Relaxed structures: SrReO3

In SrReO3, one Re atom in 6 was replaced by V, Nb or Sb. All runs used one cell of 30 atoms, in which the atoms and the lattice relaxed.

SrReO3 (C2/m), relaxed in HSE06:
{"group": "C2/m", "cell": {"a": 12.705, "b": 5.765, "c": 4.295, "beta": 103.32}, "sites": [["O", "4g", 0, 0.287, 0], ["O", "8j", 0.1575, 0.2641, 0.6877], ["Re", "4i", 0.0656, 0.5, 0.7266], ["Sr", "4i", 0.1591, 0, 0.2046]]}

SrReO3 (C2/m), relaxed in r2SCAN+D3(BJ)-ATM:
{"group": "C2/m", "cell": {"a": 12.679, "b": 5.741, "c": 4.289, "beta": 103.53}, "sites": [["O", "4g", 0, 0.2847, 0], ["O", "8j", 0.1588, 0.262, 0.6881], ["Re", "4i", 0.0664, 0.5, 0.7282], ["Sr", "4i", 0.1593, 0, 0.2036]]}

V substituting for Re in SrReO3 (C2/m), 1 in 6, spin-polarized, relaxed in HSE06:
30
Lattice="0.9672 -5.7462 -4.1812 -5.3758 2.875 -4.1842 7.3019 2.8689 -4.1769" pbc="T T T"
O 4.225 -1.523 -9.634
Re 3.02 2.88 -9.51
Sr 0.171 -0.032 -9.194
O 1.897 -1.675 -8.36
O 1.943 1.648 -8.353
O 1.934 4.103 -8.36
Sr -2.543 -2.905 -7.47
Sr 3.725 -0.013 -7.508
V 0.794 -2.889 -7.273
Re 0.819 2.878 -7.221
O -0.322 -1.598 -7.113
O -0.383 1.513 -7.079
O -0.388 4.24 -7.074
O 5.962 -1.363 -7.042
O 5.951 1.363 -7.048
O 3.287 -4.241 -5.471
O 3.276 -1.511 -5.469
O -3.072 -1.344 -5.499
O -3.075 1.365 -5.505
O 3.239 1.515 -5.467
Re 2.017 2.872 -5.312
Re 2.131 -2.879 -5.212
Sr -0.841 0.011 -5.059
Sr 5.47 2.887 -5.052
O 0.972 -4.094 -4.173
O 0.961 -1.647 -4.186
O 0.905 1.665 -4.201
Sr 2.768 0.043 -3.33
Re -0.15 -2.867 -3.03
O -1.294 1.566 -2.927

V substituting for Re in SrReO3 (C2/m), 1 in 6, spin-polarized, relaxed in PBEsol:
30
Lattice="0.9682 -5.7019 -4.161 -5.344 2.8547 -4.1579 7.2684 2.8458 -4.1649" pbc="T T T"
O 4.239 -1.495 -9.584
Re 3.024 2.862 -9.454
Sr 0.162 -0.041 -9.12
O 1.904 -1.643 -8.316
O 1.934 1.625 -8.314
O 1.931 4.093 -8.323
Sr 3.718 -0.015 -7.488
Sr -2.49 -2.879 -7.423
V 0.799 -2.864 -7.223
Re 0.805 2.866 -7.197
O -0.343 -1.553 -7.062
O 5.916 -1.379 -7.008
O 5.908 1.365 -7.037
O -0.406 1.495 -7.048
O -0.406 4.233 -7.035
O 3.275 -1.484 -5.453
O -3.034 -1.35 -5.456
O -3.032 1.373 -5.483
O 3.264 1.492 -5.458
O 3.285 -4.23 -5.448
Re 2.025 2.847 -5.274
Re 2.126 -2.859 -5.201
Sr 5.442 2.872 -5.055
Sr -0.838 0.013 -5.033
O 0.985 -4.073 -4.15
O 0.977 -1.634 -4.165
O 0.925 1.627 -4.181
Sr 2.766 0.044 -3.329
Re -0.163 -2.854 -3.03
O -1.312 1.523 -2.911

V substituting for Re in SrReO3 (C2/m), 1 in 6, spin-polarized, relaxed in r2SCAN:
30
Lattice="0.9716 -5.7398 -4.1796 -5.3757 2.8724 -4.1777 7.3107 2.8662 -4.1818" pbc="T T T"
O 4.248 -1.513 -9.628
Re 3.034 2.88 -9.502
Sr 0.169 -0.034 -9.173
O 1.911 -1.663 -8.353
O 1.946 1.643 -8.352
O 1.94 4.112 -8.359
Sr -2.526 -2.901 -7.463
Sr 3.735 -0.012 -7.517
V 0.801 -2.884 -7.26
Re 0.815 2.882 -7.222
O -0.335 -1.576 -7.098
O 5.953 1.367 -7.065
O -0.396 1.511 -7.078
O -0.397 4.251 -7.068
O 5.962 -1.375 -7.043
O 3.3 -4.247 -5.468
O 3.291 -1.504 -5.473
O -3.063 -1.351 -5.485
O -3.063 1.373 -5.504
O 3.266 1.508 -5.477
Re 2.03 2.868 -5.304
Re 2.14 -2.877 -5.217
Sr -0.841 0.011 -5.056
Sr 5.478 2.888 -5.067
O 0.987 -4.096 -4.171
O 0.979 -1.646 -4.186
O 0.924 1.649 -4.198
Sr 2.777 0.042 -3.338
Re -0.156 -2.87 -3.037
O -1.309 1.546 -2.923

V substituting for Re in SrReO3 (C2/m), 1 in 6, spin-polarized, relaxed in r2SCAN+D3(BJ)-ATM:
30
Lattice="0.9713 -5.7227 -4.1668 -5.3594 2.8636 -4.1612 7.2953 2.8586 -4.1732" pbc="T T T"
O 4.247 -1.504 -9.6
Re 3.035 2.872 -9.473
Sr 0.173 -0.033 -9.144
O 1.912 -1.654 -8.325
O 1.946 1.635 -8.326
O 1.94 4.105 -8.334
Sr 3.732 -0.011 -7.495
Sr -2.515 -2.891 -7.438
V 0.802 -2.876 -7.237
Re 0.815 2.874 -7.202
O -0.333 -1.568 -7.073
O -0.396 1.504 -7.057
O 5.947 -1.374 -7.025
O 5.938 1.367 -7.049
O -0.396 4.242 -7.047
O 3.299 -4.238 -5.452
O 3.292 -1.497 -5.458
O -3.049 -1.35 -5.465
O -3.048 1.371 -5.483
O 3.265 1.502 -5.462
Re 2.031 2.86 -5.286
Re 2.141 -2.869 -5.201
Sr 5.468 2.881 -5.055
Sr -0.837 0.01 -5.04
O 0.987 -4.088 -4.159
O 0.979 -1.638 -4.175
O 0.925 1.641 -4.184
Sr 2.772 0.042 -3.33
Re -0.157 -2.862 -3.03
O -1.306 1.537 -2.912

Nb substituting for Re in SrReO3 (C2/m), 1 in 6, spin-polarized, relaxed in HSE06:
30
Lattice="0.9675 -5.7672 -4.2136 -5.4199 2.882 -4.2216 7.3516 2.8795 -4.1987" pbc="T T T"
O 4.241 -1.527 -9.706
Re 3.021 2.885 -9.584
Sr 0.166 0.013 -9.297
O 1.895 -1.654 -8.471
O 1.934 1.654 -8.407
O 1.933 4.108 -8.444
Sr 3.764 -0.011 -7.552
Sr -2.635 -2.925 -7.532
Nb 0.797 -2.892 -7.308
Re 0.834 2.883 -7.275
O -0.438 -1.538 -7.173
O 6.001 -1.37 -7.115
O 5.99 1.343 -7.09
O -0.376 1.539 -7.088
O -0.365 4.255 -7.137
O -3.122 1.346 -5.589
O 3.345 -4.268 -5.495
O 3.343 -1.492 -5.453
O -3.135 -1.368 -5.52
O 3.277 1.534 -5.537
Re 2.051 2.88 -5.377
Re 2.222 -2.888 -5.132
Sr -0.888 -0.03 -5.102
Sr 5.506 2.892 -5.091
O 0.924 1.646 -4.284
O 0.976 -4.124 -4.188
O 0.972 -1.651 -4.173
Sr 2.814 0.048 -3.34
Re -0.146 -2.885 -3.054
O -1.41 1.512 -2.993

Nb substituting for Re in SrReO3 (C2/m), 1 in 6, spin-polarized, relaxed in PBEsol:
30
Lattice="0.9684 -5.7186 -4.1935 -5.3861 2.8601 -4.1957 7.3151 2.8543 -4.1873" pbc="T T T"
O 4.26 -1.498 -9.656
Re 3.024 2.864 -9.53
Sr 0.159 0.008 -9.224
O 1.906 -1.616 -8.431
O 1.933 1.629 -8.367
O 1.928 4.098 -8.41
Sr -2.589 -2.898 -7.487
Sr 3.752 -0.016 -7.531
Nb 0.8 -2.87 -7.266
Re 0.821 2.869 -7.25
O -0.455 -1.499 -7.132
O 5.952 -1.385 -7.083
O 5.944 1.347 -7.076
O -0.395 1.516 -7.057
O -0.383 4.246 -7.094
O -3.075 1.355 -5.563
O 3.344 -4.248 -5.467
O -3.092 -1.372 -5.482
O 3.297 1.508 -5.521
O 3.342 -1.468 -5.433
Re 2.057 2.856 -5.339
Re 2.206 -2.865 -5.138
Sr -0.884 -0.03 -5.077
Sr 5.473 2.874 -5.087
O 0.934 1.607 -4.269
O 0.99 -4.098 -4.164
O 0.988 -1.632 -4.151
Sr 2.809 0.053 -3.337
Re -0.159 -2.868 -3.053
O -1.424 1.47 -2.973

Nb substituting for Re in SrReO3 (C2/m), 1 in 6, spin-polarized, relaxed in r2SCAN:
30
Lattice="0.9727 -5.7583 -4.2115 -5.418 2.8787 -4.2137 7.3581 2.8746 -4.2036" pbc="T T T"
O 4.267 -1.517 -9.7
Re 3.035 2.882 -9.576
Sr 0.168 0.011 -9.276
O 1.912 -1.639 -8.463
O 1.942 1.646 -8.403
O 1.937 4.115 -8.443
Sr 3.773 -0.013 -7.559
Sr -2.62 -2.919 -7.528
Nb 0.803 -2.889 -7.297
Re 0.831 2.884 -7.275
O -0.446 -1.521 -7.163
O 5.999 -1.381 -7.118
O 5.988 1.349 -7.102
O -0.385 1.531 -7.088
O -0.374 4.261 -7.128
O -3.107 1.355 -5.58
O 3.362 -4.269 -5.488
O 3.36 -1.485 -5.453
O -3.121 -1.373 -5.511
O 3.299 1.524 -5.539
Re 2.064 2.876 -5.368
Re 2.227 -2.884 -5.146
Sr -0.887 -0.031 -5.096
Sr 5.511 2.89 -5.098
O 0.935 1.629 -4.281
O 0.989 -4.123 -4.188
O 0.987 -1.644 -4.173
Sr 2.819 0.05 -3.346
Re -0.152 -2.884 -3.06
O -1.422 1.493 -2.984

Nb substituting for Re in SrReO3 (C2/m), 1 in 6, spin-polarized, relaxed in r2SCAN+D3(BJ)-ATM:
30
Lattice="0.9732 -5.7425 -4.1983 -5.4038 2.8708 -4.1967 7.3445 2.8665 -4.1942" pbc="T T T"
O 4.268 -1.51 -9.67
Re 3.037 2.873 -9.546
Sr 0.173 0.011 -9.245
O 1.914 -1.631 -8.434
O 1.944 1.638 -8.376
O 1.937 4.107 -8.417
Sr -2.61 -2.912 -7.503
Sr 3.768 -0.014 -7.536
Nb 0.804 -2.882 -7.271
Re 0.831 2.877 -7.253
O -0.444 -1.514 -7.138
O 5.986 -1.38 -7.099
O 5.975 1.347 -7.084
O -0.384 1.525 -7.066
O -0.374 4.253 -7.104
O -3.094 1.355 -5.559
O 3.362 -4.261 -5.471
O -3.108 -1.373 -5.492
O 3.298 1.517 -5.522
O 3.361 -1.477 -5.439
Re 2.064 2.868 -5.35
Re 2.229 -2.875 -5.129
Sr -0.881 -0.03 -5.08
Sr 5.5 2.881 -5.085
O 0.936 1.621 -4.266
O 0.987 -4.116 -4.178
O 0.985 -1.635 -4.164
Sr 2.815 0.051 -3.337
Re -0.153 -2.876 -3.054
O -1.42 1.485 -2.972

Sb substituting for Re in SrReO3 (C2/m), 1 in 6, relaxed in HSE06:
30
Lattice="0.8893 -5.7819 -4.1785 -5.5071 2.8324 -4.2312 7.4185 2.9322 -4.0723" pbc="T T T"
O 4.15 -1.499 -9.566
Re 2.967 2.855 -9.505
Sr 0.151 0.004 -9.095
O 1.838 4.112 -8.376
O 1.84 -1.676 -8.277
O 1.937 1.671 -8.281
Sr -2.809 -2.957 -7.516
Sr 3.77 -0.009 -7.42
Sb 0.685 -2.979 -7.154
O -0.626 -1.578 -7.177
Re 0.808 2.926 -7.156
O 6.037 1.318 -7.1
O -0.355 1.546 -6.963
O -0.439 4.254 -6.992
O 5.957 -1.365 -6.909
O -3.285 1.292 -5.635
O -3.237 -1.441 -5.534
O 3.227 -4.183 -5.42
O 3.253 1.56 -5.427
Re 2.045 2.923 -5.268
O 3.481 -1.418 -5.177
Re 2.26 -2.77 -5.083
Sr -0.999 -0.065 -5.081
Sr 5.537 2.903 -5.06
O 0.786 -4.158 -4.277
O 1.025 -1.66 -4.2
O 0.901 1.622 -4.18
Sr 2.864 0.092 -3.278
Re -0.202 -3.017 -3.094
O -1.556 1.437 -3.029

Sb substituting for Re in SrReO3 (C2/m), 1 in 6, relaxed in PBEsol:
30
Lattice="0.8894 -5.7431 -4.1576 -5.4957 2.8139 -4.2081 7.3799 2.8928 -4.0333" pbc="T T T"
O 4.147 -1.492 -9.49
Re 2.954 2.823 -9.443
Sr 0.143 -0.017 -9.026
O 1.826 4.085 -8.334
O 1.825 -1.654 -8.217
O 1.91 1.633 -8.227
Sr -2.812 -2.926 -7.483
Sr 3.748 -0.03 -7.375
Sb 0.659 -2.973 -7.08
O -0.661 -1.554 -7.118
Re 0.78 2.895 -7.117
O 5.971 1.296 -7.04
O -0.469 4.238 -6.953
O 5.912 -1.398 -6.88
O -0.389 1.511 -6.908
O -3.251 1.303 -5.614
O -3.218 -1.45 -5.488
O 3.266 -4.168 -5.376
O 3.248 1.517 -5.397
Re 2.031 2.887 -5.213
O 3.507 -1.402 -5.101
Re 2.282 -2.744 -5.043
Sr -1.016 -0.069 -5.046
Sr 5.482 2.857 -5.017
O 0.793 -4.15 -4.294
O 1.001 -1.642 -4.188
O 0.893 1.574 -4.148
Sr 2.857 0.106 -3.24
Re -0.212 -2.998 -3.111
O -1.603 1.398 -3.018

Sb substituting for Re in SrReO3 (C2/m), 1 in 6, relaxed in r2SCAN:
30
Lattice="0.8955 -5.7745 -4.1786 -5.5152 2.8324 -4.2298 7.4188 2.9169 -4.0674" pbc="T T T"
O 4.162 -1.496 -9.558
Re 2.97 2.842 -9.5
Sr 0.148 -0.007 -9.086
O 1.835 4.108 -8.378
O 1.837 -1.671 -8.268
O 1.929 1.654 -8.276
Sr -2.817 -2.943 -7.53
Sr 3.767 -0.019 -7.419
O -0.638 -1.573 -7.164
Re 0.793 2.919 -7.155
Sb 0.675 -2.986 -7.141
O 6.026 1.306 -7.093
O -0.376 1.533 -6.956
O -0.458 4.257 -6.994
O 5.952 -1.391 -6.921
O -3.278 1.305 -5.631
O -3.23 -1.445 -5.522
O 3.27 -4.174 -5.41
O 3.257 1.543 -5.426
Re 2.043 2.914 -5.257
O 3.515 -1.404 -5.158
Re 2.288 -2.75 -5.087
Sr -1.002 -0.069 -5.078
Sr 5.522 2.882 -5.053
O 0.801 -4.162 -4.293
O 1.03 -1.652 -4.206
O 0.896 1.6 -4.173
Sr 2.861 0.101 -3.261
Re -0.205 -3.021 -3.109
O -1.584 1.421 -3.033

Sb substituting for Re in SrReO3 (C2/m), 1 in 6, relaxed in r2SCAN+D3(BJ)-ATM:
30
Lattice="0.8956 -5.7572 -4.1637 -5.4987 2.8261 -4.214 7.3994 2.9082 -4.0574" pbc="T T T"
O 4.158 -1.488 -9.525
Re 2.969 2.836 -9.469
Sr 0.152 -0.006 -9.058
O 1.833 4.101 -8.352
O 1.837 -1.661 -8.236
O 1.926 1.647 -8.25
Sr -2.808 -2.934 -7.505
Sr 3.761 -0.019 -7.394
Sb 0.674 -2.974 -7.113
O -0.636 -1.562 -7.138
O 6.009 1.306 -7.069
Re 0.79 2.912 -7.134
O -0.461 4.25 -6.974
O 5.936 -1.39 -6.906
O -0.38 1.528 -6.936
O -3.26 1.306 -5.609
O -3.214 -1.442 -5.501
O 3.272 -4.169 -5.386
O 3.252 1.536 -5.409
Re 2.039 2.906 -5.239
Re 2.29 -2.746 -5.07
O 3.509 -1.396 -5.148
Sr -0.996 -0.068 -5.059
Sr 5.506 2.875 -5.036
O 0.802 -4.155 -4.284
O 1.026 -1.642 -4.196
O 0.893 1.593 -4.158
Sr 2.852 0.101 -3.251
Re -0.202 -3.009 -3.102
O -1.583 1.416 -3.019
